Relaxed surfaces of WO3 (P-421m)

Miller indices refer to the conventional cell with roughly a = 10.8 Å, c = 7.7 Å. A slab's termination, or an adsorbate's site, needn't be the most stable one. Unless it was free, the lattice is the bulk crystal's, which may come from another functional.

A (100) slab (48 O and 16 W atoms), relaxed in r2SCAN with the first 26 atoms held:
64
Lattice="7.8208 0 0 0 10.7223 0 0 0 25.6407" pbc="T T F"
W 5.253 3.594 10.124
W 0.436 0 10.411
O 2.548 0 10.411
W 4.31 0 10.411
O 6.513 0 10.411
O 4.619 1.846 10.403
O 2.023 5.361 10.411
O 5.798 5.361 10.411
O 4.619 8.876 10.419
W 5.253 7.129 10.698
O 3.895 3.999 11.683
O 0.546 1.354 11.765
O 6.489 3.272 11.765
O 3.925 6.633 11.773
O 0.623 9.322 11.811
O 6.551 7.469 11.861
W 2.568 5.074 12.178
O 4.619 10.714 12.257
O 1.27 3.911 12.519
O 1.332 6.716 12.5
W 7.545 2.643 13.054
W 0.276 8.004 13.129
O 6.489 1.355 13.683
O 6.551 9.272 13.664
O 3.202 5.353 13.926
W 5.253 10.435 14.004
O 4.764 0.144 5.588
O 7.46 7.289 6.429
O 1.513 2.046 6.595
O 3.054 5.504 6.819
O 6.664 1.872 6.868
W 5.698 0.312 6.988
O 6.848 9.682 7.097
W 0.446 2.6 7.793
W 7.743 8.025 7.938
O 1.13 4.204 8.192
O 4.599 0.136 8.438
O 1.391 7.041 8.414
W 2.698 5.627 8.481
O 6.533 3.198 8.984
O 3.916 4.083 9.007
O 6.486 7.495 9.048
O 0.694 9.564 8.987
O 0.772 1.469 9.146
O 4.005 6.694 9.091
O 3.852 1.634 14.072
O 7.075 3.859 14.448
O 1.306 8.618 14.383
O 1.173 2.098 14.454
O 7.113 6.823 14.468
O 3.826 9.372 14.507
W 2.692 1.883 15.323
W 6.816 5.377 15.518
O 5.527 0.282 15.618
O 1.243 5.23 15.566
O 5.016 5.247 15.715
W 2.986 5.339 15.686
O 2.546 0.369 16.215
O 3.128 7.045 16.172
O 3.103 3.451 16.256
W 2.823 9.043 16.308
O 1.322 8.886 17.108
O 7.212 5.481 17.171
O 3.964 9.186 17.55

A (100) slab (48 O and 16 W atoms), relaxed in r2SCAN with the first 21 atoms held:
64
Lattice="7.8208 0 0 0 10.7223 0 0 0 25.6407" pbc="T T F"
O 3.964 9.186 5.589
O 7.212 5.481 5.969
O 1.322 8.886 6.031
W 2.823 9.043 6.832
O 2.546 0.369 6.924
O 3.103 3.451 6.883
O 3.128 7.045 6.967
O 5.016 5.247 7.425
O 5.527 0.282 7.521
W 2.986 5.339 7.453
O 1.243 5.23 7.573
W 6.816 5.377 7.622
W 2.692 1.883 7.817
O 3.826 9.372 8.633
O 1.173 2.098 8.686
O 7.075 3.859 8.692
O 7.113 6.823 8.672
O 1.306 8.618 8.757
O 3.852 1.634 9.067
W 5.253 10.435 9.135
O 3.202 5.353 9.214
O 6.57 9.277 9.435
O 6.426 1.332 9.699
W 0.221 8.01 9.927
W 7.566 2.597 10.184
O 1.247 3.958 10.596
O 1.206 6.686 10.616
O 4.513 10.677 10.982
W 2.469 5.136 11.165
O 0.686 1.414 11.259
O 6.433 7.603 11.348
O 0.684 9.354 11.288
O 3.82 6.763 11.423
O 6.541 3.333 11.461
O 3.872 4.09 11.535
W 5.147 7.226 12.508
W 0.516 10.618 12.609
O 6.58 0.037 12.664
W 4.365 0.086 12.745
O 2.608 0.097 12.811
O 4.659 1.915 12.814
O 1.955 5.397 12.831
O 5.751 5.459 12.782
O 4.614 8.964 13.014
W 5.288 3.687 13.07
O 0.714 1.531 13.861
O 0.699 9.519 14.02
O 3.975 6.714 14.136
O 6.543 7.536 14.082
O 6.558 3.324 14.227
O 3.928 4.134 14.214
O 4.795 0.222 14.79
W 2.745 5.613 14.859
O 1.426 7.038 14.974
O 1.249 4.21 15.06
W 0.556 2.554 15.299
W 7.703 7.976 15.307
O 7.072 9.677 16.133
W 5.881 0.318 16.211
O 6.837 1.888 16.319
O 1.697 1.867 16.351
O 3.205 5.552 16.487
O 7.184 7.12 16.68
O 4.939 0.172 17.608

A (100) slab with H2O added as an adsorbate (2 H, 49 O and 16 W atoms), relaxed in r2SCAN with the first 19 atoms held:
67
Lattice="7.8208 0 0 0 10.7223 0 0 0 25.6407" pbc="T T F"
O 4.764 0.144 5.589
O 7.46 7.289 6.43
O 1.513 2.046 6.596
O 3.054 5.504 6.82
O 6.664 1.872 6.869
W 5.698 0.312 6.989
O 6.848 9.682 7.099
W 0.446 2.6 7.795
W 7.743 8.025 7.94
O 1.13 4.204 8.193
O 4.599 0.136 8.439
O 1.391 7.041 8.415
W 2.698 5.627 8.482
O 6.533 3.198 8.985
O 3.916 4.083 9.008
O 6.486 7.495 9.049
O 0.694 9.564 8.988
O 0.772 1.469 9.148
O 4.005 6.694 9.093
W 5.264 3.625 10.118
O 4.667 8.924 10.263
O 6.602 0.064 10.415
O 1.902 5.393 10.416
O 5.775 5.4 10.415
O 2.605 0.025 10.499
O 4.646 1.886 10.453
W 0.538 10.632 10.451
W 4.384 0.035 10.557
W 5.229 7.188 10.697
O 3.839 4.068 11.646
O 6.549 3.341 11.731
O 0.681 1.458 11.796
O 3.86 6.727 11.753
O 0.632 9.377 11.8
O 6.5 7.564 11.873
W 2.509 5.172 12.061
O 4.647 10.656 12.288
O 1.266 4 12.683
O 1.294 6.773 12.671
W 7.65 2.609 12.909
W 0.259 8.11 13.3
O 6.517 1.395 13.566
O 6.599 9.364 13.806
O 3.422 5.354 13.875
O 4.024 1.541 14.321
O 1.224 2.005 14.41
O 1.356 8.848 14.402
W 5.435 10.619 14.374
O 7.073 3.873 14.457
O 7.141 6.918 14.547
O 3.967 9.635 14.815
O 1.314 5.431 15.308
W 2.681 1.903 15.385
W 6.875 5.337 15.502
W 3.031 5.509 15.604
O 6 0.297 15.925
O 5.102 5.343 15.863
O 3.225 7.286 15.881
O 3.031 3.519 16.135
O 2.519 0.474 16.445
W 2.818 9.134 16.446
O 7.479 5.171 17.114
O 1.28 8.782 17.12
H 1.384 5.374 17.736
O 2.358 5.537 17.774
O 3.866 9.132 17.782
H 2.462 6.387 18.223

A (100) slab with H2O added as an adsorbate (2 H, 49 O and 16 W atoms), relaxed in r2SCAN with the first 21 atoms held:
67
Lattice="7.8208 0 0 0 10.7223 0 0 0 25.6407" pbc="T T F"
O 3.964 9.186 5.589
O 7.212 5.481 5.969
O 1.322 8.886 6.031
W 2.823 9.043 6.832
O 2.546 0.369 6.924
O 3.103 3.451 6.883
O 3.128 7.045 6.967
O 5.016 5.247 7.425
O 5.527 0.282 7.521
W 2.986 5.339 7.453
O 1.243 5.23 7.573
W 6.816 5.377 7.622
W 2.692 1.883 7.817
O 3.826 9.372 8.633
O 1.173 2.098 8.686
O 7.075 3.859 8.692
O 7.113 6.823 8.672
O 1.306 8.618 8.757
O 3.852 1.634 9.067
W 5.253 10.435 9.135
O 3.202 5.353 9.214
O 6.564 9.267 9.44
O 6.407 1.345 9.708
W 0.222 8.008 9.925
W 7.567 2.6 10.181
O 1.269 3.965 10.592
O 1.217 6.695 10.637
O 4.48 10.654 10.961
O 0.678 1.418 11.236
W 2.475 5.146 11.188
O 0.668 9.357 11.267
O 6.433 7.608 11.392
O 6.56 3.364 11.463
O 3.901 4.119 11.54
O 3.835 6.761 11.51
O 6.539 0.032 12.649
W 5.174 7.256 12.583
W 0.476 10.606 12.598
W 4.322 0.105 12.72
O 2.566 0.119 12.776
O 4.655 1.927 12.756
O 1.946 5.324 12.862
O 5.767 5.472 12.859
O 4.584 8.987 13.048
W 5.306 3.693 13.059
O 0.655 1.529 13.814
O 0.669 9.518 13.993
O 6.564 3.287 14.223
O 3.94 4.105 14.227
O 3.948 6.704 14.2
O 6.55 7.589 14.157
O 4.624 0.304 14.766
W 2.748 5.555 14.878
O 1.341 6.88 14.97
O 1.305 4.035 15.184
W 0.48 2.447 15.315
W 7.744 7.981 15.406
O 6.827 9.691 16.049
W 5.697 0.342 16.2
O 1.5 1.522 16.341
O 6.701 1.885 16.328
O 3.173 5.542 16.522
H 1.564 10.063 16.528
O 1.467 9.098 16.621
O 7.159 7.142 16.758
H 2.342 8.721 16.767
O 4.72 0.139 17.576

A (100) slab with H2O added as an adsorbate (2 H, 49 O and 16 W atoms), relaxed in r2SCAN with the first 19 atoms held:
67
Lattice="7.8208 0 0 0 10.7223 0 0 0 25.6407" pbc="T T F"
O 4.764 0.144 5.589
O 7.46 7.289 6.43
O 1.513 2.046 6.596
O 3.054 5.504 6.82
O 6.664 1.872 6.869
W 5.698 0.312 6.989
O 6.848 9.682 7.099
W 0.446 2.6 7.795
W 7.743 8.025 7.94
O 1.13 4.204 8.193
O 4.599 0.136 8.439
O 1.391 7.041 8.415
W 2.698 5.627 8.482
O 6.533 3.198 8.985
O 3.916 4.083 9.008
O 6.486 7.495 9.049
O 0.694 9.564 8.988
O 0.772 1.469 9.148
O 4.005 6.694 9.093
W 5.267 3.633 10.116
O 4.697 8.945 10.292
O 6.61 0.078 10.44
O 1.857 5.38 10.387
O 5.781 5.401 10.425
O 2.623 0.02 10.515
O 4.645 1.9 10.478
W 0.547 10.619 10.454
W 4.4 0.049 10.609
W 5.241 7.2 10.7
O 6.573 3.326 11.723
O 3.831 4.114 11.653
O 3.835 6.752 11.713
O 0.72 1.453 11.785
O 0.635 9.379 11.804
O 6.484 7.556 11.906
W 2.478 5.212 12.021
O 4.638 10.688 12.351
O 1.278 6.783 12.639
O 1.274 4.023 12.683
W 7.689 2.596 12.881
W 0.279 8.12 13.346
O 6.554 1.417 13.598
O 3.409 5.499 13.842
O 6.642 9.401 13.829
O 1.349 2.025 14.355
O 7.146 3.883 14.427
O 1.444 8.824 14.395
W 5.479 10.639 14.479
O 4.04 1.486 14.62
O 7.25 6.937 14.618
O 4.11 9.574 15.016
W 6.975 5.286 15.516
O 1.381 5.437 15.48
W 2.607 1.93 15.567
W 3.136 5.482 15.565
O 5.187 5.364 15.757
O 6.185 0.32 15.975
O 3.184 3.619 16.179
O 3.294 7.179 16.182
O 2.462 0.365 16.429
W 2.825 9.074 16.577
O 1.009 2.42 17.093
O 7.429 4.822 17.118
O 1.237 8.748 17.126
H 0.324 1.744 17.189
H 0.571 3.298 17.171
O 3.757 9.209 17.985

A (100) slab with H2O added as an adsorbate (2 H, 49 O and 16 W atoms), relaxed in r2SCAN with the first 21 atoms held:
67
Lattice="7.8208 0 0 0 10.7223 0 0 0 25.6407" pbc="T T F"
O 3.964 9.186 5.589
O 7.212 5.481 5.969
O 1.322 8.886 6.031
W 2.823 9.043 6.832
O 2.546 0.369 6.924
O 3.103 3.451 6.883
O 3.128 7.045 6.967
O 5.016 5.247 7.425
O 5.527 0.282 7.521
W 2.986 5.339 7.453
O 1.243 5.23 7.573
W 6.816 5.377 7.622
W 2.692 1.883 7.817
O 3.826 9.372 8.633
O 1.173 2.098 8.686
O 7.075 3.859 8.692
O 7.113 6.823 8.672
O 1.306 8.618 8.757
O 3.852 1.634 9.067
W 5.253 10.435 9.135
O 3.202 5.353 9.214
O 6.565 9.278 9.442
O 6.438 1.314 9.68
W 0.23 8.021 9.942
W 7.581 2.569 10.174
O 1.206 3.965 10.606
O 1.214 6.689 10.612
O 4.479 0.002 10.971
W 2.464 5.12 11.148
O 0.67 1.429 11.281
O 6.433 7.534 11.27
O 0.639 9.359 11.329
O 3.819 6.714 11.361
O 6.49 3.276 11.453
O 3.833 4.032 11.53
W 5.151 7.178 12.432
W 4.331 0.045 12.736
O 6.537 0.056 12.678
O 5.743 5.407 12.734
W 0.474 10.613 12.696
O 2.573 0.028 12.836
O 1.984 5.44 12.816
O 4.602 1.866 12.912
O 4.622 8.911 12.89
W 5.317 3.628 13.017
O 6.618 7.482 13.936
O 0.687 1.49 13.959
O 4.034 6.708 14.111
O 0.592 9.482 14.066
O 6.554 3.284 14.209
O 3.964 4.126 14.198
W 2.825 5.563 14.812
O 4.757 10.681 14.78
O 1.353 4.163 14.927
O 1.488 7.044 14.976
W 7.672 7.76 15.288
W 0.51 2.615 15.367
W 5.848 0.005 16.198
O 6.786 1.531 16.207
O 7.007 9.284 16.283
O 7.122 6.581 16.425
O 1.613 1.944 16.467
O 3.235 5.516 16.462
H 7.296 4.931 16.656
O 7.35 3.948 16.8
H 6.501 3.641 17.14
O 4.886 10.717 17.593

A (100) slab with H2O added as an adsorbate (2 H, 49 O and 16 W atoms), relaxed in r2SCAN with the first 19 atoms held:
67
Lattice="7.8208 0 0 0 10.7223 0 0 0 25.6407" pbc="T T F"
O 4.764 0.144 5.589
O 7.46 7.289 6.43
O 1.513 2.046 6.596
O 3.054 5.504 6.82
O 6.664 1.872 6.869
W 5.698 0.312 6.989
O 6.848 9.682 7.099
W 0.446 2.6 7.795
W 7.743 8.025 7.94
O 1.13 4.204 8.193
O 4.599 0.136 8.439
O 1.391 7.041 8.415
W 2.698 5.627 8.482
O 6.533 3.198 8.985
O 3.916 4.083 9.008
O 6.486 7.495 9.049
O 0.694 9.564 8.988
O 0.772 1.469 9.148
O 4.005 6.694 9.093
W 5.257 3.611 10.122
O 4.656 8.905 10.289
O 6.595 0.062 10.395
O 4.625 1.878 10.431
O 1.967 5.428 10.446
O 5.777 5.388 10.414
W 0.534 10.662 10.41
O 2.601 0.017 10.496
W 4.381 0.022 10.562
W 5.236 7.168 10.716
O 0.679 1.455 11.743
O 6.499 3.298 11.746
O 3.857 4.066 11.696
O 3.926 6.69 11.842
O 6.542 7.554 11.846
O 0.647 9.403 11.77
W 2.526 5.167 12.115
O 4.66 10.672 12.287
O 1.195 3.996 12.56
O 1.344 6.841 12.647
W 7.673 2.586 12.873
W 0.311 8.194 13.225
O 6.582 1.377 13.609
O 6.585 9.316 13.777
O 3.036 5.197 14.045
O 1.277 2.002 14.289
O 4.129 1.541 14.355
O 1.355 8.974 14.352
W 5.459 10.6 14.407
O 7.187 3.933 14.462
O 7.281 6.886 14.514
O 3.98 9.653 14.826
W 2.696 1.864 15.328
O 5.124 5.441 15.448
W 6.875 5.388 15.435
O 3.037 7.339 15.702
W 2.92 5.554 15.833
O 6.067 0.209 15.956
O 1.155 5.435 16.025
O 2.965 3.41 16.145
O 2.457 0.459 16.417
W 2.696 9.148 16.407
O 1.151 8.799 17.06
O 6.817 5.218 17.326
O 3.586 5.487 17.584
O 3.751 9.054 17.731
H 7.666 5.278 17.779
H 4.495 5.336 17.873

A (100) slab with NH3 added as an adsorbate (3 H, 1 N, 48 O and 16 W atoms), relaxed in r2SCAN with the first 21 atoms held:
68
Lattice="7.8208 0 0 0 10.7223 0 0 0 25.6407" pbc="T T F"
O 3.964 9.186 5.589
O 7.212 5.481 5.969
O 1.322 8.886 6.031
W 2.823 9.043 6.832
O 2.546 0.369 6.924
O 3.103 3.451 6.883
O 3.128 7.045 6.967
O 5.016 5.247 7.425
O 5.527 0.282 7.521
W 2.986 5.339 7.453
O 1.243 5.23 7.573
W 6.816 5.377 7.622
W 2.692 1.883 7.817
O 3.826 9.372 8.633
O 1.173 2.098 8.686
O 7.075 3.859 8.692
O 7.113 6.823 8.672
O 1.306 8.618 8.757
O 3.852 1.634 9.067
W 5.253 10.435 9.135
O 3.202 5.353 9.214
O 6.558 9.261 9.436
O 6.417 1.344 9.707
W 0.221 8.009 9.925
W 7.57 2.604 10.183
O 1.271 3.967 10.582
O 1.217 6.7 10.641
O 4.493 10.663 10.966
W 2.48 5.146 11.184
O 0.657 9.374 11.249
O 0.667 1.432 11.263
O 6.433 7.614 11.408
O 6.55 3.373 11.457
O 3.905 4.114 11.537
O 3.838 6.751 11.521
W 5.174 7.265 12.599
W 0.471 10.601 12.6
O 6.535 0.026 12.676
W 4.314 0.109 12.723
O 2.557 0.124 12.761
O 4.653 1.927 12.771
O 1.944 5.304 12.854
O 5.761 5.477 12.877
O 4.557 8.988 13.044
W 5.309 3.696 13.051
O 0.661 1.479 13.87
O 0.684 9.467 13.959
O 6.569 3.283 14.209
O 3.94 4.1 14.23
O 3.917 6.709 14.208
O 6.5 7.6 14.183
O 4.586 0.277 14.777
W 2.737 5.531 14.87
O 1.288 6.819 14.921
O 1.281 4.037 15.156
W 0.46 2.452 15.332
W 7.763 7.977 15.397
H 2.504 8.913 15.929
O 6.849 9.72 16.024
W 5.686 0.337 16.195
O 6.661 1.898 16.319
O 1.475 1.602 16.42
O 3.132 5.533 16.523
N 1.651 9.053 16.464
H 1.521 10.061 16.553
O 7.227 7.217 16.818
H 1.818 8.678 17.393
O 4.751 0.113 17.598

A (100) slab with NH3 added as an adsorbate (3 H, 1 N, 48 O and 16 W atoms), relaxed in r2SCAN with the first 19 atoms held:
68
Lattice="7.8208 0 0 0 10.7223 0 0 0 25.6407" pbc="T T F"
O 4.764 0.144 5.589
O 7.46 7.289 6.43
O 1.513 2.046 6.596
O 3.054 5.504 6.82
O 6.664 1.872 6.869
W 5.698 0.312 6.989
O 6.848 9.682 7.099
W 0.446 2.6 7.795
W 7.743 8.025 7.94
O 1.13 4.204 8.193
O 4.599 0.136 8.439
O 1.391 7.041 8.415
W 2.698 5.627 8.482
O 6.533 3.198 8.985
O 3.916 4.083 9.008
O 6.486 7.495 9.049
O 0.694 9.564 8.988
O 0.772 1.469 9.148
O 4.005 6.694 9.093
W 5.266 3.632 10.118
O 4.692 8.942 10.282
O 6.611 0.071 10.44
O 1.85 5.374 10.379
O 5.782 5.4 10.422
O 2.623 0.025 10.517
O 4.653 1.894 10.482
W 0.549 10.627 10.451
W 4.401 0.044 10.611
W 5.238 7.198 10.699
O 3.826 4.107 11.643
O 6.558 3.332 11.741
O 3.833 6.746 11.709
O 0.707 1.456 11.788
O 0.648 9.379 11.799
O 6.482 7.558 11.902
W 2.468 5.2 12.015
O 4.64 10.664 12.35
O 1.274 6.776 12.62
O 1.275 4.009 12.685
W 7.67 2.592 12.898
W 0.294 8.129 13.33
O 6.545 1.399 13.593
O 3.399 5.493 13.824
O 6.666 9.399 13.82
O 1.333 1.977 14.372
O 1.469 8.809 14.384
O 7.176 3.838 14.474
W 5.479 10.615 14.489
O 4.05 1.427 14.603
O 7.257 6.936 14.602
O 4.148 9.509 15.033
W 6.974 5.305 15.502
O 1.387 5.385 15.47
W 3.141 5.438 15.548
W 2.607 1.879 15.56
O 5.178 5.335 15.709
O 6.197 0.307 15.978
O 3.203 3.568 16.157
O 3.293 7.125 16.193
O 2.524 0.304 16.425
W 2.846 9.021 16.587
H 0.176 1.669 16.918
N 0.962 2.285 17.13
O 7.395 4.991 17.139
O 1.247 8.719 17.119
H 0.596 3.238 17.186
O 3.762 9.149 18.007
H 1.271 2.029 18.063

A (100) slab with NH3 added as an adsorbate (3 H, 1 N, 48 O and 16 W atoms), relaxed in r2SCAN with the first 21 atoms held:
68
Lattice="7.8208 0 0 0 10.7223 0 0 0 25.6407" pbc="T T F"
O 3.964 9.186 5.589
O 7.212 5.481 5.969
O 1.322 8.886 6.031
W 2.823 9.043 6.832
O 2.546 0.369 6.924
O 3.103 3.451 6.883
O 3.128 7.045 6.967
O 5.016 5.247 7.425
O 5.527 0.282 7.521
W 2.986 5.339 7.453
O 1.243 5.23 7.573
W 6.816 5.377 7.622
W 2.692 1.883 7.817
O 3.826 9.372 8.633
O 1.173 2.098 8.686
O 7.075 3.859 8.692
O 7.113 6.823 8.672
O 1.306 8.618 8.757
O 3.852 1.634 9.067
W 5.253 10.435 9.135
O 3.202 5.353 9.214
O 6.571 9.287 9.441
O 6.434 1.326 9.672
W 0.234 8.018 9.945
W 7.582 2.569 10.175
O 1.212 3.957 10.608
O 1.213 6.682 10.611
O 4.492 0.032 10.969
W 2.474 5.11 11.151
O 6.42 7.528 11.241
O 0.667 1.411 11.266
O 0.638 9.347 11.334
O 3.814 6.701 11.358
O 6.508 3.265 11.479
O 3.838 4.022 11.539
W 5.152 7.18 12.418
W 4.329 0.048 12.734
O 6.532 0.032 12.689
O 5.746 5.408 12.728
W 0.471 10.617 12.696
O 2.572 0.043 12.816
O 1.988 5.438 12.818
O 4.599 8.908 12.85
O 4.637 1.862 12.95
W 5.334 3.634 13.041
O 0.676 1.493 13.922
O 6.622 7.512 13.884
O 4.044 6.717 14.113
O 0.612 9.494 14.076
O 3.971 4.137 14.199
O 6.568 3.341 14.259
W 2.825 5.581 14.805
O 4.709 10.635 14.78
O 1.369 4.154 14.922
O 1.484 7.034 14.965
W 7.669 7.775 15.25
W 0.53 2.612 15.356
O 6.801 1.471 16.123
W 5.827 10.702 16.178
O 7 9.281 16.272
O 7.074 6.632 16.385
O 1.63 1.937 16.461
O 3.212 5.522 16.464
H 7.13 4.802 16.652
N 7.436 3.878 16.972
H 6.653 3.417 17.422
O 4.906 0.017 17.605
H 0.325 4.045 17.681

A (100) slab with NH3 added as an adsorbate (3 H, 1 N, 48 O and 16 W atoms), relaxed in r2SCAN with the first 19 atoms held:
68
Lattice="7.8208 0 0 0 10.7223 0 0 0 25.6407" pbc="T T F"
O 4.764 0.144 5.589
O 7.46 7.289 6.43
O 1.513 2.046 6.596
O 3.054 5.504 6.82
O 6.664 1.872 6.869
W 5.698 0.312 6.989
O 6.848 9.682 7.099
W 0.446 2.6 7.795
W 7.743 8.025 7.94
O 1.13 4.204 8.193
O 4.599 0.136 8.439
O 1.391 7.041 8.415
W 2.698 5.627 8.482
O 6.533 3.198 8.985
O 3.916 4.083 9.008
O 6.486 7.495 9.049
O 0.694 9.564 8.988
O 0.772 1.469 9.148
O 4.005 6.694 9.093
W 5.261 3.619 10.116
O 4.672 8.92 10.281
O 6.598 0.073 10.407
O 4.636 1.884 10.44
O 1.893 5.408 10.409
O 5.777 5.393 10.419
W 0.534 10.631 10.448
O 2.605 0.018 10.506
W 4.384 0.033 10.561
W 5.234 7.18 10.702
O 3.822 4.06 11.634
O 6.524 3.323 11.748
O 0.68 1.463 11.796
O 3.869 6.713 11.763
O 0.614 9.379 11.792
O 6.505 7.549 11.882
W 2.503 5.172 12.053
O 4.656 10.678 12.292
O 1.234 4.014 12.659
O 1.308 6.789 12.679
W 7.657 2.612 12.908
W 0.262 8.114 13.308
O 6.551 1.387 13.6
O 6.58 9.352 13.809
O 3.351 5.298 13.879
O 4.07 1.58 14.338
O 1.265 2.04 14.397
O 1.36 8.907 14.373
W 5.448 10.629 14.385
O 7.103 3.875 14.48
O 7.208 6.936 14.589
O 3.949 9.681 14.809
W 2.712 1.934 15.385
W 6.898 5.334 15.526
O 1.318 5.444 15.51
W 3.058 5.557 15.62
O 5.099 5.401 15.78
O 3.18 7.344 15.793
O 6.008 0.27 15.949
O 3.061 3.524 16.172
W 2.773 9.177 16.413
O 2.536 0.511 16.46
O 1.216 8.845 17.048
O 7.339 5.103 17.17
O 3.798 9.074 17.769
N 3.019 5.618 17.905
H 2.048 5.542 18.203
H 3.539 4.858 18.329
H 3.386 6.498 18.262

A (100) slab with NH3 added as an adsorbate (3 H, 1 N, 48 O and 16 W atoms), relaxed in r2SCAN with the first 21 atoms held:
68
Lattice="7.8208 0 0 0 10.7223 0 0 0 25.6407" pbc="T T F"
O 3.964 9.186 5.589
O 7.212 5.481 5.969
O 1.322 8.886 6.031
W 2.823 9.043 6.832
O 2.546 0.369 6.924
O 3.103 3.451 6.883
O 3.128 7.045 6.967
O 5.016 5.247 7.425
O 5.527 0.282 7.521
W 2.986 5.339 7.453
O 1.243 5.23 7.573
W 6.816 5.377 7.622
W 2.692 1.883 7.817
O 3.826 9.372 8.633
O 1.173 2.098 8.686
O 7.075 3.859 8.692
O 7.113 6.823 8.672
O 1.306 8.618 8.757
O 3.852 1.634 9.067
W 5.253 10.435 9.135
O 3.202 5.353 9.214
O 6.571 9.287 9.443
O 6.431 1.328 9.671
W 0.235 8.019 9.946
W 7.58 2.57 10.173
O 1.214 3.956 10.608
O 1.213 6.682 10.613
O 4.493 0.037 10.968
W 2.474 5.109 11.152
O 6.421 7.528 11.242
O 0.664 1.41 11.265
O 0.64 9.347 11.334
O 3.815 6.7 11.357
O 6.506 3.27 11.475
O 3.84 4.022 11.543
W 5.15 7.183 12.416
O 6.532 0.026 12.693
W 4.329 0.051 12.734
O 5.747 5.413 12.727
W 0.472 10.617 12.696
O 2.572 0.05 12.813
O 1.989 5.433 12.819
O 4.591 8.91 12.844
O 4.643 1.866 12.954
W 5.336 3.637 13.04
O 0.674 1.49 13.92
O 6.619 7.521 13.888
O 4.041 6.722 14.113
O 0.622 9.491 14.074
O 3.976 4.14 14.202
O 6.575 3.345 14.254
W 2.829 5.582 14.808
O 4.7 10.631 14.776
O 1.384 4.142 14.928
O 1.474 7.022 14.971
W 7.666 7.785 15.252
W 0.524 2.611 15.352
O 6.775 1.487 16.115
W 5.817 10.709 16.177
O 7.005 9.302 16.266
O 7.06 6.656 16.396
O 1.599 1.92 16.473
O 3.219 5.528 16.466
H 7.194 4.845 16.656
N 7.413 3.887 16.951
H 6.564 3.468 17.314
O 4.896 0.02 17.604
H 0.251 3.965 17.72

A (100) slab (48 O and 16 W atoms), relaxed in r2SCAN with the first 19 atoms held:
64
Lattice="7.8208 0 0 0 10.7223 0 0 0 25.6407" pbc="T T F"
O 4.764 0.144 5.589
O 7.46 7.289 6.43
O 1.513 2.046 6.596
O 3.054 5.504 6.82
O 6.664 1.872 6.869
W 5.698 0.312 6.989
O 6.848 9.682 7.099
W 0.446 2.6 7.795
W 7.743 8.025 7.94
O 1.13 4.204 8.193
O 4.599 0.136 8.439
O 1.391 7.041 8.415
W 2.698 5.627 8.482
O 6.533 3.198 8.985
O 3.916 4.083 9.008
O 6.486 7.495 9.049
O 0.694 9.564 8.988
O 0.772 1.469 9.148
O 4.005 6.694 9.093
W 5.268 3.632 10.12
O 4.684 8.937 10.26
O 6.606 0.083 10.423
O 1.855 5.363 10.38
O 5.778 5.4 10.424
O 2.614 0.02 10.507
O 4.64 1.897 10.474
W 0.541 10.628 10.456
W 4.392 0.043 10.577
W 5.225 7.198 10.692
O 6.558 3.322 11.746
O 3.832 4.105 11.66
O 3.826 6.747 11.708
O 0.713 1.454 11.804
O 0.617 9.38 11.802
O 6.472 7.562 11.894
W 2.469 5.193 12.019
O 4.649 10.648 12.312
O 1.255 6.762 12.608
O 1.274 4.006 12.69
W 7.667 2.592 12.917
W 0.262 8.096 13.317
O 6.553 1.364 13.576
O 3.36 5.526 13.84
O 6.616 9.353 13.838
O 4.074 1.544 14.375
O 1.294 2.023 14.429
O 1.419 8.796 14.374
W 5.458 10.61 14.418
O 7.134 3.824 14.475
O 7.209 6.913 14.579
O 4.006 9.614 14.916
W 2.731 1.939 15.431
W 6.916 5.297 15.508
O 1.343 5.408 15.467
W 3.09 5.5 15.565
O 5.107 5.327 15.729
O 6.058 0.3 15.949
O 3.103 3.586 16.183
O 3.221 7.204 16.167
O 2.579 0.521 16.475
W 2.847 9.12 16.535
O 7.341 5.081 17.141
O 1.243 8.952 17.098
O 3.803 9.232 17.926
